Relaxed structures from a DFT study of the midpoint of the slip by 1/3[1-100] on (0001) in a random hcp Ru0.917Al0.083 alloy

They can include metastable forms and reference structures, such as a clean host or a free molecule. Learned potentials proposed many of the starting structures, and made any amorphous part.

The alloy (Al6Ru66), relaxed in r2SCAN with the slip held at 50% of its length:
72
Lattice="8.1053 -4.6796 0 0 9.3592 0 0.6754 0.39 12.9423" pbc="T T T"
Al 1.32 0.744 1.032
Ru 5.398 -1.585 1.105
Ru 8.126 -1.563 1.088
Ru 4.017 0.793 1.077
Ru 6.746 0.771 1.098
Ru 2.697 3.085 1.065
Ru 5.42 3.123 1.092
Ru 8.1 3.109 1.08
Ru 1.35 5.464 1.071
Ru 4.046 5.477 1.071
Ru 6.739 5.457 1.085
Ru 2.735 7.78 1.118
Ru 8.131 -3.119 3.242
Ru 4.057 -0.792 3.201
Ru 6.771 -0.781 3.18
Ru 5.419 1.584 3.201
Ru 8.11 1.558 3.186
Ru 1.336 3.912 3.219
Ru 4.069 3.913 3.193
Ru 6.76 3.892 3.213
Ru 2.699 6.234 3.224
Ru 5.408 6.239 3.249
Ru 1.367 8.586 3.237
Al 2.719 1.577 3.277
Ru 5.388 -1.564 5.345
Ru 4.055 5.47 5.33
Ru 8.125 -1.569 5.371
Ru 1.357 0.78 5.419
Ru 4.04 0.76 5.396
Al 6.751 0.789 5.354
Ru 2.711 3.133 5.43
Ru 5.4 3.147 5.363
Ru 8.105 3.142 5.382
Ru 1.355 5.451 5.371
Ru 6.754 5.458 5.359
Ru 2.705 7.802 5.389
Ru 8.113 -3.113 7.529
Ru 4.027 -0.792 7.51
Ru 6.769 -0.763 7.511
Ru 2.711 1.571 7.498
Ru 5.41 1.562 7.548
Ru 8.092 1.558 7.535
Ru 1.334 3.905 7.492
Ru 4.065 3.906 7.503
Ru 6.737 3.883 7.499
Ru 2.702 6.235 7.517
Al 5.426 6.264 7.515
Ru 1.346 8.581 7.518
Ru 8.058 -1.59 9.636
Ru 5.374 -1.539 9.649
Ru 4.077 0.737 9.62
Ru 6.781 0.771 9.605
Ru 5.386 3.115 9.636
Ru 8.092 3.12 9.617
Al 2.626 3.164 9.632
Ru 6.768 5.407 9.632
Ru 1.333 5.511 9.632
Ru 2.697 7.794 9.606
Ru 1.381 0.798 9.661
Ru 4.112 5.487 9.676
Ru 3.326 1.97 11.784
Ru 2.037 -0.439 11.854
Al 4.802 -0.373 11.89
Ru 7.455 -0.399 11.927
Ru 0.649 1.982 11.886
Ru 6.074 1.974 11.907
Ru 2.035 4.319 11.943
Ru 4.719 4.257 11.942
Ru 7.444 4.294 11.942
Ru 0.642 6.613 11.936
Ru 3.358 6.635 11.913
Ru 6.071 6.561 11.9

The alloy (Al6Ru66), relaxed in r2SCAN with the slip held at 50% of its length:
72
Lattice="8.106 -4.68 0 0 9.3599 0 -0.6755 -0.39 12.9449" pbc="T T T"
Ru 4.727 -1.916 1.236
Ru 6.112 0.388 1.24
Ru 2.033 2.731 1.225
Ru 7.422 2.769 1.169
Ru 0.694 5.029 1.174
Al 3.384 5.066 1.214
Ru 6.097 5.069 1.222
Ru 7.42 -1.947 1.297
Ru 0.699 0.381 1.275
Ru 3.372 0.368 1.252
Ru 4.76 2.679 1.278
Ru 2.004 7.458 1.305
Al 7.477 1.215 3.311
Ru 6.062 3.513 3.343
Ru 7.432 -3.524 3.359
Ru 3.38 -1.185 3.375
Ru 6.084 -1.159 3.35
Ru 2.02 1.18 3.366
Ru 4.74 1.156 3.36
Ru 0.678 3.503 3.366
Ru 3.368 3.506 3.377
Ru 2.038 5.846 3.364
Ru 4.745 5.848 3.395
Ru 0.683 8.194 3.374
Ru 3.372 5.061 5.449
Ru 4.71 -1.959 5.491
Ru 7.433 -1.969 5.472
Ru 0.66 0.378 5.499
Ru 3.347 0.37 5.487
Al 6.054 0.384 5.549
Ru 2.032 2.732 5.529
Ru 4.729 2.746 5.504
Ru 7.417 2.731 5.527
Ru 0.653 5.066 5.513
Ru 6.081 5.07 5.484
Ru 2.018 7.407 5.507
Ru 2.013 1.164 7.633
Ru 0.671 3.518 7.604
Ru 3.382 3.497 7.639
Al 4.718 5.84 7.642
Ru 7.446 -3.498 7.655
Ru 3.356 -1.161 7.651
Ru 6.099 -1.167 7.679
Ru 4.711 1.169 7.695
Ru 7.435 1.153 7.692
Ru 6.068 3.491 7.669
Ru 2.009 5.86 7.665
Ru 0.68 8.194 7.669
Ru 4.736 -1.953 9.809
Ru 7.423 -1.955 9.802
Ru 0.652 0.378 9.812
Ru 3.38 0.407 9.797
Ru 6.075 0.388 9.778
Al 2.01 2.722 9.777
Ru 4.727 2.747 9.793
Ru 7.431 2.742 9.781
Ru 0.695 5.078 9.791
Ru 3.378 5.078 9.826
Ru 6.08 5.081 9.794
Ru 2.026 7.411 9.787
Ru 6.074 -1.188 11.889
Ru 3.392 -1.144 11.863
Ru 2.043 1.135 11.925
Ru 7.437 1.106 11.882
Ru 4.732 1.181 11.902
Ru 0.678 3.54 11.903
Al 6.126 3.552 11.929
Ru 2.021 5.871 11.925
Ru 4.69 5.886 11.885
Ru 0.702 8.173 11.929
Ru 7.437 -3.491 11.953
Ru 3.344 3.49 11.96

The alloy (Al6Ru66), relaxed in r2SCAN with the slip held at 50% of its length:
72
Lattice="8.106 -4.68 0 0 9.3599 0 0 -0.78 12.9459" pbc="T T T"
Ru 6.829 -3.961 1.113
Ru 8.08 -1.571 1.077
Ru 2.696 -1.545 1.085
Ru 5.42 -1.547 1.093
Ru 1.349 0.79 1.075
Ru 4.07 0.759 1.092
Ru 6.739 0.797 1.065
Ru 2.699 3.11 1.084
Ru 5.381 3.122 1.136
Ru 1.344 5.447 1.099
Al 4.088 5.512 1.121
Ru 0.031 7.802 1.135
Ru 6.763 -1.539 3.345
Al 8.099 0.766 3.319
Ru 4.064 -1.554 3.391
Ru 0.026 0.788 3.422
Ru 2.712 0.776 3.4
Ru 5.364 0.759 3.397
Ru 1.358 3.098 3.377
Ru 4.064 3.109 3.361
Ru 6.757 3.161 3.358
Ru 2.722 5.455 3.35
Ru 5.414 5.464 3.408
Ru 1.365 7.809 3.368
Ru 4.055 4.662 5.443
Ru 5.376 -2.349 5.487
Ru 1.341 -0.019 5.494
Ru 4.042 -0.024 5.495
Al 6.721 -0.008 5.535
Ru 0.006 2.338 5.493
Ru 2.702 2.336 5.516
Ru 8.093 2.332 5.523
Ru 5.405 2.357 5.499
Ru 1.335 4.682 5.48
Ru 6.739 4.692 5.484
Ru 2.692 7.019 5.49
Ru 4.025 -1.556 7.628
Ru 0.015 0.796 7.624
Ru 2.697 0.778 7.61
Ru 1.345 3.129 7.582
Ru 4.059 3.105 7.607
Ru 2.682 5.467 7.635
Ru 1.355 7.8 7.625
Ru 6.765 -1.553 7.659
Ru 5.386 0.768 7.681
Ru 6.748 3.1 7.654
Ru 0.007 5.448 7.671
Al 5.399 5.459 7.656
Ru 5.409 -2.329 9.826
Ru 8.084 -2.348 9.802
Ru 1.337 -0.004 9.79
Ru 4.053 -0.009 9.809
Ru 6.758 0.001 9.772
Al 2.691 2.343 9.758
Ru 5.404 2.336 9.777
Ru 1.358 4.686 9.793
Ru 4.044 4.703 9.816
Ru 6.768 4.685 9.793
Ru 0.005 7.044 9.769
Ru 2.7 7.017 9.771
Ru 4.052 -1.565 11.926
Ru 6.764 -1.551 11.922
Ru 0.013 0.789 11.941
Ru 5.404 0.767 11.926
Ru 8.103 0.786 11.933
Ru 1.37 3.123 11.938
Ru 4.047 3.128 11.906
Al 6.757 3.103 11.924
Ru 2.698 5.455 11.915
Ru 5.4 5.47 11.894
Ru 1.36 7.816 11.919
Ru 2.708 0.79 11.953

The alloy (Al6Ru66), relaxed in r2SCAN with the slip held at 50% of its length:
72
Lattice="8.106 -4.68 0 0 9.3599 0 0.6755 -0.39 12.9507" pbc="T T T"
Ru 5.396 -1.544 1.125
Ru 8.101 -1.547 1.126
Ru 1.357 0.786 1.099
Ru 4.056 0.777 1.106
Ru 6.765 0.783 1.075
Ru 2.692 3.125 1.106
Ru 8.11 3.135 1.102
Al 4.089 5.442 1.097
Ru 6.771 5.444 1.123
Ru 1.367 5.453 1.084
Ru 2.703 7.797 1.106
Ru 5.427 3.104 1.154
Ru 5.425 -3.102 3.245
Ru 8.131 -3.105 3.183
Ru 4.035 -0.775 3.206
Ru 1.378 -0.746 3.187
Ru 2.689 1.552 3.202
Ru 5.409 1.553 3.234
Al 8.103 1.581 3.22
Ru 1.355 3.881 3.234
Ru 6.77 3.894 3.22
Ru 6.717 -0.796 3.257
Ru 4.029 3.889 3.252
Ru 2.773 6.226 3.262
Ru 6.084 -1.99 5.534
Ru 3.378 -1.929 5.544
Ru 2.006 0.365 5.539
Ru 4.691 0.367 5.497
Al 7.432 0.363 5.518
Ru 0.684 2.715 5.488
Ru 3.402 2.73 5.531
Ru 6.086 2.745 5.501
Ru 1.984 5.069 5.499
Ru 4.697 5.055 5.476
Ru 7.378 5.098 5.512
Ru 0.685 7.43 5.497
Ru 4.723 -1.158 7.619
Ru 7.448 -1.171 7.644
Ru 0.678 1.179 7.626
Ru 3.376 1.176 7.614
Ru 2.035 3.516 7.579
Ru 4.743 3.494 7.606
Ru 7.425 3.496 7.632
Ru 3.355 5.856 7.633
Ru 2.024 8.183 7.615
Ru 6.061 1.162 7.672
Ru 0.67 5.837 7.67
Al 6.049 5.851 7.666
Ru 3.38 -1.944 9.748
Ru 6.084 2.721 9.75
Ru 7.447 -4.286 9.764
Ru 6.084 -1.927 9.818
Ru 2.009 0.379 9.754
Ru 4.729 0.383 9.777
Ru 7.425 0.385 9.753
Ru 0.658 2.72 9.778
Al 3.368 2.739 9.773
Ru 2.028 5.08 9.766
Ru 4.72 5.085 9.806
Ru 0.68 7.43 9.751
Ru 6.066 -3.488 11.873
Ru 2.045 -1.155 11.91
Ru 4.72 -1.17 11.938
Ru 7.44 -1.167 11.93
Ru 0.704 1.183 11.948
Ru 6.08 1.152 11.928
Ru 2.028 3.508 11.934
Ru 4.726 3.512 11.915
Al 7.426 3.512 11.904
Ru 0.68 5.841 11.937
Ru 3.381 5.851 11.888
Ru 3.379 1.172 11.961

The alloy (Al6Ru66), relaxed in r2SCAN with the slip held at 50% of its length:
72
Lattice="8.106 -4.68 0 0 9.3599 0 -0.6755 0.39 12.9397" pbc="T T T"
Ru 6.785 -3.905 1.147
Ru 2.714 -1.541 1.114
Ru 5.401 -1.549 1.113
Ru 1.346 0.77 1.117
Ru 4.059 0.777 1.117
Ru 6.752 0.779 1.068
Ru -0.006 3.117 1.119
Ru 2.69 3.114 1.097
Ru 1.363 5.456 1.081
Al 4.075 5.454 1.084
Ru 0.016 7.822 1.095
Ru 5.425 3.102 1.15
Ru 6.751 -0.78 3.243
Ru 0.011 1.546 3.245
Ru 2.711 1.572 3.241
Ru 5.417 1.552 3.223
Ru 1.344 3.89 3.233
Ru 6.738 3.903 3.245
Ru 2.734 6.242 3.248
Al 0.01 6.269 3.2
Ru 1.375 8.565 3.245
Ru 5.41 -3.119 3.285
Ru 4.058 -0.772 3.262
Ru 4.043 3.904 3.273
Ru 1.353 0.754 5.341
Ru -0.014 3.082 5.338
Ru 4.058 5.422 5.334
Ru 1.312 5.5 5.346
Ru 6.764 -3.895 5.369
Ru 5.385 -1.57 5.408
Ru 4.028 0.787 5.365
Al 6.77 0.763 5.419
Ru 2.656 3.137 5.372
Ru 5.375 3.11 5.383
Ru 0.03 7.834 5.381
Ru 2.683 7.776 5.35
Ru 7.412 -2.706 7.643
Ru 3.387 -0.402 7.623
Ru 1.993 1.916 7.638
Ru 0.745 4.267 7.565
Ru 3.381 4.294 7.645
Al 4.675 6.626 7.618
Ru 0.67 -0.372 7.653
Ru 6.104 -0.351 7.664
Ru 4.724 1.943 7.655
Ru 7.422 1.944 7.681
Ru 6.093 4.256 7.662
Ru 1.981 6.647 7.65
Ru 4.733 3.519 9.745
Ru 7.425 3.521 9.746
Ru 6.093 -3.518 9.767
Ru 2.027 -1.161 9.75
Ru 4.738 -1.163 9.764
Ru 7.42 -1.167 9.759
Ru 0.652 1.187 9.757
Ru 3.376 1.164 9.764
Ru 6.072 1.179 9.773
Al 2.033 3.498 9.767
Ru 0.679 5.839 9.761
Ru 3.362 5.866 9.774
Ru 4.717 -2.708 11.844
Ru 7.452 -2.715 11.906
Ru 0.7 -0.37 11.878
Ru 3.38 -0.396 11.905
Ru 6.088 -0.394 11.895
Ru 2.03 1.942 11.935
Ru 4.721 1.94 11.878
Ru 7.432 1.939 11.914
Ru 0.681 4.28 11.916
Ru 3.371 4.299 11.896
Al 6.081 4.297 11.915
Ru 2.023 6.636 11.861

The alloy (Al6Ru66), relaxed in r2SCAN with the slip held at 50% of its length:
72
Lattice="8.106 -4.68 0 0 9.3599 0 0 0.78 12.9443" pbc="T T T"
Ru 5.396 -1.555 1.067
Ru 1.351 0.782 1.084
Ru 4.056 0.777 1.087
Ru 6.748 0.792 1.056
Ru 0.007 3.111 1.101
Ru 2.695 3.113 1.069
Ru 5.426 3.109 1.135
Ru 1.363 5.451 1.056
Al 4.07 5.455 1.098
Ru 6.785 5.452 1.108
Ru 0.016 7.809 1.085
Ru 2.708 7.819 1.089
Ru 4.056 -0.779 3.247
Ru 6.767 -0.782 3.202
Ru 0 1.562 3.227
Ru 5.412 1.564 3.224
Ru 1.36 3.876 3.246
Ru 6.741 3.91 3.226
Ru 2.714 6.246 3.245
Al 0.02 6.255 3.194
Ru 1.378 8.579 3.248
Ru 2.705 1.563 3.265
Ru 4.045 3.893 3.267
Ru 5.404 6.246 3.287
Ru 4.046 5.44 5.337
Ru 5.386 -1.557 5.366
Ru 1.351 0.761 5.358
Ru 4.045 0.757 5.382
Al 6.721 0.764 5.394
Ru 0.002 3.112 5.388
Ru 2.701 3.121 5.387
Ru 8.082 3.112 5.397
Ru 5.404 3.152 5.411
Ru 1.31 5.45 5.376
Ru 6.75 5.468 5.362
Ru 2.707 7.797 5.385
Ru 0.078 1.557 7.435
Ru 4.02 -0.771 7.508
Ru 5.395 1.544 7.501
Ru 2.688 1.561 7.474
Ru 1.34 3.891 7.473
Ru 6.753 3.94 7.531
Ru 0.008 6.238 7.505
Ru 2.639 6.233 7.453
Al 5.378 6.223 7.497
Ru 1.355 8.578 7.495
Ru 6.772 -0.761 7.571
Ru 4.059 3.869 7.554
Ru 6.772 -3.115 9.666
Ru 4.075 1.54 9.749
Al 2.688 3.928 9.75
Ru 1.333 6.251 9.746
Ru 4.045 6.273 9.744
Ru 2.679 -0.767 9.813
Ru 5.417 -0.778 9.814
Ru 8.056 -0.783 9.838
Ru 6.754 1.543 9.793
Ru 1.342 1.559 9.769
Ru 5.414 3.894 9.805
Ru 0.037 8.578 9.787
Ru 5.39 -2.333 11.846
Ru 1.353 0.025 11.895
Ru 4.056 0.008 11.915
Ru 6.761 0.002 11.908
Ru 0.015 2.338 11.878
Ru 2.707 2.33 11.934
Ru 5.391 2.332 11.879
Ru 8.104 2.331 11.911
Ru 1.365 4.681 11.909
Ru 4.057 4.699 11.872
Al 6.764 4.688 11.89
Ru 2.712 7.01 11.852

The alloy (Al6Ru66), relaxed in r2SCAN with the slip held at 50% of its length:
72
Lattice="8.106 -4.68 0 0 9.3599 0 0.6755 0.39 12.9466" pbc="T T T"
Ru 5.4 -1.564 1.08
Ru 8.119 -1.561 1.092
Ru 1.34 0.785 1.058
Ru 4.05 0.787 1.068
Ru 6.751 0.801 1.056
Ru 2.704 3.108 1.083
Ru 5.439 3.113 1.116
Ru 8.119 3.116 1.082
Ru 1.365 5.448 1.051
Al 4.051 5.448 1.078
Ru 6.774 5.456 1.092
Ru 2.721 7.818 1.099
Ru 8.111 -3.121 3.207
Ru 4.059 -0.773 3.211
Ru 6.766 -0.78 3.18
Ru 2.696 1.558 3.205
Ru 5.408 1.561 3.216
Al 8.128 1.572 3.202
Ru 1.356 3.878 3.229
Ru 4.044 3.896 3.232
Ru 6.746 3.907 3.204
Ru 2.718 6.248 3.235
Ru 1.377 8.593 3.213
Ru 5.405 6.233 3.261
Ru 4.056 5.449 5.319
Ru 5.385 -1.566 5.35
Ru 8.119 -1.582 5.356
Ru 1.341 0.772 5.37
Ru 4.018 0.761 5.364
Al 6.72 0.768 5.388
Ru 2.706 3.119 5.401
Ru 5.401 3.142 5.377
Ru 8.096 3.125 5.397
Ru 1.327 5.454 5.384
Ru 6.758 5.46 5.359
Ru 2.685 7.795 5.387
Ru 8.119 -3.113 7.518
Ru 4.026 -0.784 7.484
Ru 6.763 -0.776 7.517
Ru 2.694 1.566 7.503
Ru 5.39 1.552 7.544
Ru 8.099 1.559 7.541
Ru 1.344 3.904 7.47
Ru 4.053 3.892 7.5
Ru 6.729 3.876 7.521
Ru 2.703 6.231 7.508
Al 5.43 6.241 7.523
Ru 1.344 8.592 7.508
Ru 8.076 -1.556 9.624
Ru 5.371 -1.499 9.617
Ru 4.055 0.73 9.612
Ru 1.362 0.778 9.638
Ru 6.769 0.778 9.6
Ru 8.101 3.109 9.617
Ru 1.341 5.495 9.615
Ru 2.691 7.771 9.58
Al 2.653 3.134 9.66
Ru 5.388 3.114 9.667
Ru 6.791 5.418 9.657
Ru 4.119 5.533 9.713
Ru 5.98 -2.715 11.844
Ru 2.065 -0.393 11.91
Ru 7.419 -0.41 11.928
Ru 3.364 1.943 11.908
Ru 6.073 1.94 11.897
Ru 0.665 1.986 11.9
Ru 2.05 4.306 11.935
Ru 4.754 4.264 11.884
Al 7.506 4.315 11.876
Ru 0.688 6.582 11.945
Ru 3.338 6.686 11.896
Ru 4.773 -0.394 11.956
